Relaxed point defects in K2Pb3I8 (C2/m)

Each is one defect in a periodic cell, named by the atoms that it adds and removes. Nearby atoms may have rearranged, and its site needn't be the most stable one. Unless it was free, the lattice is the bulk crystal's, which may come from another functional.

As in place of one I atom (AsI31K8Pb12, charge -1, atomic moments summing to 0.5 μB), relaxed in r2SCAN+rVV10:
52
Lattice="2.4419 9.1864 -7.6093 2.4419 -9.1864 -7.6093 -14.7684 0 -7.7102" pbc="T T T"
Pb -9.853 -0.005 -22.604
As -9.108 -0.006 -19.828
Pb -10.863 -2.211 -19.25
Pb -10.864 2.196 -19.243
I -4.715 0.003 -18.687
K -7.597 -0.001 -16.729
I -10.162 -2.261 -16.062
I -10.163 2.252 -16.055
I -10.185 -6.916 -15.997
I -1.539 -2.348 -16.02
I -1.543 2.339 -16.014
I -10.173 6.918 -16.003
Pb -3.729 -4.569 -15.289
Pb -3.726 4.568 -15.289
I -5.9 -2.303 -14.573
I -5.896 2.303 -14.578
K -8.578 -4.576 -14.06
K -8.573 4.575 -14.065
K 0.099 -0.018 -13.946
I -2.73 -4.589 -12.215
I -11.344 -0.008 -12.239
I -2.732 4.589 -12.215
I -11.341 -4.599 -11.98
I -11.342 4.58 -11.989
I -2.773 0 -11.94
Pb -4.939 -6.968 -11.486
Pb -4.959 -2.219 -11.479
Pb -4.964 2.219 -11.481
Pb -4.943 6.969 -11.49
I 1.486 -4.559 -11.007
I -7.14 -0.001 -10.973
I 1.492 4.549 -10.996
I -7.176 -4.599 -10.757
I -7.181 4.599 -10.757
I 1.423 -0.011 -10.675
K -10.032 0.003 -8.965
K -1.258 -4.587 -8.939
K -1.263 4.568 -8.945
I -3.992 -2.359 -8.399
I -4.003 2.351 -8.402
Pb 2.45 -0.007 -7.632
I -8.322 -2.347 -6.959
I -8.328 2.353 -6.957
I 0.222 -6.926 -6.9
I 0.308 -2.281 -6.889
I 0.309 2.265 -6.891
I 0.235 6.9 -6.911
K -2.308 -0.003 -6.377
I -5.2 -0.001 -4.357
Pb 1.133 -2.39 -3.75
Pb 1.133 2.38 -3.753
I -1.002 -0.004 -3.152

As in place of one I atom (AsI31K8Pb12, charge +1, atomic moments summing to 0.5 μB), loosely relaxed in r2SCAN+rVV10:
52
Lattice="2.4419 9.1864 -7.6093 2.4419 -9.1864 -7.6093 -14.7684 0 -7.7102" pbc="T T T"
I -8.95 -0.015 -19.864
Pb -11.086 -2.403 -19.16
As -4.301 0.196 -18.372
K -7.463 -0.038 -16.679
I -10.137 -2.256 -16.096
I -1.748 -2.078 -16.095
I -10.109 2.2 -16.07
I -1.393 2.343 -16.123
I -9.994 -6.983 -16.04
I -10.237 6.888 -16.019
Pb -3.609 -4.309 -15.296
Pb -12.288 -0.005 -15.346
I -5.798 2.28 -14.607
I -5.989 -2.353 -14.51
K -8.531 4.534 -14.103
K -8.703 -4.531 -13.946
K 0.102 0.048 -13.893
I -7.597 -8.233 -13.068
I -2.514 -4.242 -12.316
I -11.293 -0.065 -12.296
I -2.783 4.777 -12.163
I -11.293 4.602 -11.968
I -2.749 0.152 -11.87
I -11.355 -4.602 -11.831
Pb -4.949 7.093 -11.672
Pb -4.967 2.322 -11.475
Pb -13.455 2.366 -11.545
Pb -4.7 -7.079 -11.449
Pb -4.871 -2.149 -11.44
Pb 3.638 2.365 -11.408
I 1.543 -4.65 -11.014
I 1.435 4.577 -11.009
I -7.087 0.104 -10.923
I -7.004 -4.685 -10.784
I -7.146 4.796 -10.796
I 1.45 -0.038 -10.679
K -9.992 -0.192 -9.105
K -1.22 -4.522 -8.973
K -1.316 4.694 -8.89
I -3.948 -2.34 -8.389
I -4.012 2.51 -8.378
Pb -6.088 -4.637 -7.729
I -8.247 -2.421 -7.104
I 0.302 -6.888 -6.899
I 0.327 -2.255 -6.896
I 0.407 2.344 -6.903
I 0.267 7.009 -6.922
K -2.247 0.092 -6.52
I -4.994 -0.105 -4.344
Pb 1.185 -2.384 -3.803
I -0.962 0.046 -3.124
Pb 0.008 0.039 -0.038

As in place of one I atom (AsI31K8Pb12, charge +3, atomic moments summing to 0.5 μB), loosely relaxed in r2SCAN+rVV10:
52
Lattice="2.4419 9.1864 -7.6093 2.4419 -9.1864 -7.6093 -14.7684 0 -7.7102" pbc="T T T"
I -8.963 -0.014 -19.928
I -4.9 -0.004 -18.628
As -7.873 1.113 -17.243
I -10.307 6.884 -16.141
I -10.275 -7.15 -15.968
I -1.712 -2.38 -15.961
I -9.268 -0.666 -15.989
I -1.662 2.375 -15.967
K -4.138 0.066 -15.295
I -6.805 2.37 -15.059
I -6.034 -2.618 -14.593
K -8.668 -4.808 -14.034
K 0.064 -0.029 -14.043
K -8.99 4.949 -13.655
I -11.421 0.11 -12.344
I -2.847 4.639 -12.268
I -2.759 -4.713 -12.181
I -2.86 -0.087 -12.059
I -11.404 -4.657 -11.847
Pb -5.063 -2.348 -11.555
Pb -5.004 -7.015 -11.516
Pb -5.027 2.206 -11.486
Pb 3.507 2.399 -11.535
Pb -5.051 6.952 -11.48
Pb 3.449 -2.296 -11.265
I -7.199 -0.036 -11.3
I -11.459 4.748 -11.261
I 1.401 4.674 -11.115
I -7.273 -4.63 -10.787
I 1.39 -4.576 -10.717
I 1.201 0.13 -10.694
I -7.208 4.496 -10.71
K -9.929 -0.094 -9.121
K -1.455 4.656 -9.018
K -1.528 -4.49 -8.832
I -4.039 2.207 -8.631
I -4.303 -2.34 -8.365
Pb -6.349 -4.5 -7.719
Pb 2.294 9.061 -7.682
Pb 2.116 0.336 -7.611
Pb -6.252 4.409 -7.625
I 0.417 -2.096 -7.066
I -8.546 -2.389 -6.898
I -8.393 2.172 -6.95
I 0.268 -6.865 -6.829
I 0.051 2.382 -6.786
I 0.235 6.743 -6.607
K -2.521 -0.05 -6.372
I -5.27 -0.059 -4.229
Pb 1.21 -2.343 -3.869
Pb 1.131 2.424 -3.632
I -1.079 -0.005 -3.108

As in place of one I atom (AsI31K8Pb12, charge +4), loosely relaxed in r2SCAN+rVV10:
52
Lattice="2.4419 9.1864 -7.6093 2.4419 -9.1864 -7.6093 -14.7684 0 -7.7102" pbc="T T T"
I -8.447 0.295 -19.651
I -4.751 -0.059 -18.702
As -9.22 1.374 -17.4
I -7.092 2.272 -16.241
I -10.019 -7.153 -15.984
I -1.765 -2.374 -15.965
I -9.505 -0.854 -16.029
I -1.606 2.332 -15.951
I -10.142 6.956 -15.936
K -4.205 0.074 -15.33
Pb -12.312 9.164 -15.332
I -6.164 -2.629 -14.694
I -6.099 6.587 -14.518
K 0.108 -0.131 -14.101
K -8.718 -4.831 -13.824
K -8.826 4.49 -13.831
I -11.442 0.052 -12.264
I -2.788 -4.616 -12.241
I -2.713 4.616 -12.213
I -2.786 -0.049 -12.122
Pb -5.083 -2.265 -11.701
I -7.179 0.133 -11.652
I -11.529 -4.825 -11.614
Pb 3.061 2.554 -11.65
Pb -4.957 -7.025 -11.506
I -11.347 4.771 -11.453
Pb -5.008 6.909 -11.492
Pb -13.522 -2.322 -11.347
Pb 3.573 -2.288 -11.315
Pb -4.855 2.234 -11.302
Pb -13.509 2.498 -11.306
I 1.211 4.821 -11.06
I -7.182 4.47 -10.756
I -7.165 -4.533 -10.741
I 1.174 0.036 -10.66
I 1.607 -4.417 -10.484
K -9.648 -0.171 -9.149
K -1.569 -4.442 -8.988
K -1.536 4.628 -8.82
I -4.223 -2.177 -8.491
I -4.061 2.159 -8.392
Pb -6.08 -4.399 -7.695
Pb -6.334 4.418 -7.65
Pb 1.951 0.165 -7.49
I 0.215 -6.839 -7.011
I -8.405 2.169 -6.906
I 0.309 -2.257 -6.814
I 0.399 6.784 -6.678
I -0.014 2.329 -6.639
K -2.544 -0.146 -6.201
I -5.22 -0.059 -4.114
I -1.001 0.001 -2.905

Na in place of one Pb atom (I32K8NaPb11, charge -1), relaxed in r2SCAN+rVV10:
52
Lattice="2.4419 9.1864 -7.6093 2.4419 -9.1864 -7.6093 -14.7684 0 -7.7102" pbc="T T T"
I -8.914 -0.004 -19.862
I -4.687 0.001 -18.598
K -7.578 0 -16.607
I -10.225 -6.97 -16.033
I -10.174 -2.262 -16.048
I -1.571 -2.332 -15.993
I -10.176 2.258 -16.044
I -1.571 2.327 -15.992
I -10.207 6.964 -16.041
I -5.901 -2.338 -14.546
I -5.898 2.337 -14.548
K -8.6 -4.633 -14.096
K -8.596 4.629 -14.096
K 0.152 -0.01 -13.995
I -2.716 -4.592 -12.184
I -11.31 -0.001 -12.249
I -2.72 4.592 -12.187
I -11.349 -4.599 -11.978
I -2.753 -0.001 -11.96
I -11.344 4.588 -11.973
Pb -4.944 -6.968 -11.463
Pb 3.684 -2.357 -11.505
Pb -4.942 -2.215 -11.467
Pb -4.945 2.216 -11.466
Pb 3.681 2.347 -11.504
Pb -4.944 6.968 -11.468
Pb -13.564 -2.354 -11.433
Pb -13.566 2.349 -11.431
I 1.464 -4.596 -10.959
I -7.131 -0.001 -10.97
I 1.465 4.595 -10.959
I -7.171 -4.59 -10.754
I -7.174 4.59 -10.751
I 1.424 -0.004 -10.693
K -10.044 0.008 -8.946
K -1.289 -4.63 -8.842
K -1.291 4.621 -8.848
I -3.991 -2.339 -8.385
I -3.992 2.338 -8.386
Pb -6.169 -4.592 -7.664
Pb -6.169 4.593 -7.662
Pb 2.439 -0.002 -7.616
Na 2.428 9.166 -7.615
I 0.32 -6.974 -6.896
I -8.322 -2.322 -6.938
I 0.289 -2.26 -6.888
I -8.32 2.325 -6.937
I 0.291 2.257 -6.89
I 0.323 6.952 -6.903
K -2.311 0 -6.33
I -5.199 0.002 -4.334
I -0.97 -0.006 -3.078

Na in place of one Pb atom (I32K8NaPb11, charge +1), loosely relaxed in r2SCAN+rVV10:
52
Lattice="2.4419 9.1864 -7.6093 2.4419 -9.1864 -7.6093 -14.7684 0 -7.7102" pbc="T T T"
I -9.085 0.079 -19.826
I -4.75 0.001 -18.823
I -7.761 3.635 -17.679
K -7.455 0.036 -16.641
I -10.188 2.536 -16.434
I -1.462 -2.305 -16.118
I -1.673 2.302 -16.074
I -10.241 -6.969 -15.995
I -10.145 -2.098 -16
I -10.188 6.888 -16.043
Pb -3.806 4.518 -15.248
Pb 4.796 -0.04 -15.136
I -5.757 -2.233 -14.593
K -8.329 -4.571 -14.501
I -5.905 2.249 -14.405
K 0.003 0.01 -13.992
K -8.59 4.556 -13.946
I -11.278 0.117 -12.283
I -2.732 4.576 -12.313
I -2.786 -4.54 -12.147
I -2.834 -0.09 -11.881
I -11.362 4.645 -11.832
Na 3.254 2.125 -11.656
Pb -4.953 -7.007 -11.578
Pb -4.996 -2.135 -11.474
Pb -13.533 2.435 -11.48
Pb -4.957 6.985 -11.548
Pb 3.565 -2.337 -11.358
Pb -4.961 2.236 -11.375
I 1.569 4.665 -11.144
I -7.49 -4.557 -10.973
I -7.173 0.052 -10.978
I 1.44 -4.622 -10.9
I -7.129 4.633 -10.712
I 1.283 -0.079 -10.647
K -1.197 4.639 -9.048
K -1.407 -4.567 -8.865
K -10.012 0.01 -8.923
I -4.124 -2.365 -8.379
I -3.868 2.421 -8.363
Pb -6.026 4.663 -7.658
Pb 2.389 0.086 -7.645
I -8.173 2.332 -7.078
I 0.213 -7 -7.036
I -8.398 -2.399 -7.003
I 0.434 -2.169 -6.947
I 0.276 2.325 -6.86
I 0.212 6.896 -6.82
K -2.352 -0.031 -6.458
I -5.238 0.088 -4.444
Pb 1.135 -2.241 -3.737
I -0.976 -0.113 -3.156

Na in place of one Pb atom (I32K8NaPb11, atomic moments summing to 0.7 μB), relaxed in r2SCAN+rVV10:
52
Lattice="2.4419 9.1864 -7.6093 2.4419 -9.1864 -7.6093 -14.7684 0 -7.7102" pbc="T T T"
I -8.92 0.009 -19.875
I -4.697 -0.002 -18.619
K -7.527 0 -16.583
I -10.22 -6.955 -16.072
I -10.18 -2.248 -16.064
I -10.216 6.977 -16.072
I -1.573 -2.336 -15.992
I -10.181 2.249 -16.048
I -1.567 2.328 -15.995
I -5.906 -2.353 -14.538
I -5.914 2.359 -14.544
K -8.578 -4.627 -14.08
K -8.573 4.649 -14.085
K 0.115 -0.007 -14.032
I -11.259 -0.01 -12.265
I -2.714 -4.586 -12.187
I -2.707 4.581 -12.183
I -11.412 -4.616 -11.99
I -11.418 4.621 -12.002
I -2.739 -0.003 -11.948
Pb -4.943 -6.969 -11.466
Pb -13.542 -2.314 -11.451
Pb 3.655 -2.309 -11.505
Pb -4.938 -2.213 -11.467
Pb -4.941 2.21 -11.472
Pb -13.533 2.312 -11.457
Pb 3.659 2.32 -11.491
Pb -4.942 6.964 -11.468
I 1.537 -4.624 -10.964
I -7.143 0 -11
I 1.53 4.619 -10.949
I -7.173 -4.579 -10.755
I -7.176 4.576 -10.761
I 1.382 0.006 -10.685
K -1.301 -4.645 -8.872
K -9.994 0.012 -8.917
K -1.312 4.631 -8.865
I -3.969 -2.361 -8.394
I -3.98 2.349 -8.399
Pb -6.162 -4.594 -7.664
Na -14.758 0.008 -7.727
Pb -6.169 4.588 -7.668
Pb 2.441 -0.004 -7.62
I 0.335 -6.97 -6.87
I -8.306 -2.319 -6.946
I 0.295 -2.254 -6.89
I 0.295 2.246 -6.893
I -8.324 2.328 -6.937
I 0.342 6.968 -6.89
K -2.359 -0.002 -6.359
I -5.188 -0.002 -4.313
I -0.963 0.002 -3.078
